Relaxed surfaces of Mn2SbFeRh4 (Pmmn)

Miller indices refer to the conventional cell with roughly a = 4.3 Å, b = 6.2 Å, c = 8.7 Å. A slab's termination, or an adsorbate's site, needn't be the most stable one. Unless it was free, the lattice is the bulk crystal's, which may come from another functional.

A (001) slab (4 Fe, 8 Mn, 16 Rh and 4 Sb atoms, net moment 57.4 μB), relaxed in r2SCAN:
32
Lattice="4.3576 0 0 0 6.156 0 0 0 29.6064" pbc="T T F"
Sb 1.089 4.617 7.049
Mn 1.089 1.539 7.159
Rh 3.268 3.097 7.394
Rh 3.268 6.137 7.394
Rh 1.089 0.008 9.398
Fe 3.268 1.539 9.36
Rh 1.089 3.07 9.398
Mn 3.268 4.617 9.435
Mn 1.089 1.539 11.475
Rh 3.268 3.098 11.527
Fe 1.089 4.617 11.468
Rh 3.268 6.136 11.527
Sb 3.268 1.539 13.693
Rh 1.089 3.105 13.677
Mn 3.268 4.617 13.666
Rh 1.089 6.129 13.677
Rh 3.268 0.027 15.929
Mn 1.089 1.539 15.94
Rh 3.268 3.051 15.929
Sb 1.089 4.617 15.914
Rh 1.089 0.02 18.08
Fe 3.268 1.539 18.138
Rh 1.089 3.058 18.08
Mn 3.268 4.617 18.132
Mn 1.089 1.539 20.171
Rh 3.268 3.086 20.209
Fe 1.089 4.617 20.246
Rh 3.268 6.148 20.209
Rh 1.089 0.019 22.212
Rh 1.089 3.059 22.212
Mn 3.268 4.617 22.448
Sb 3.268 1.539 22.558
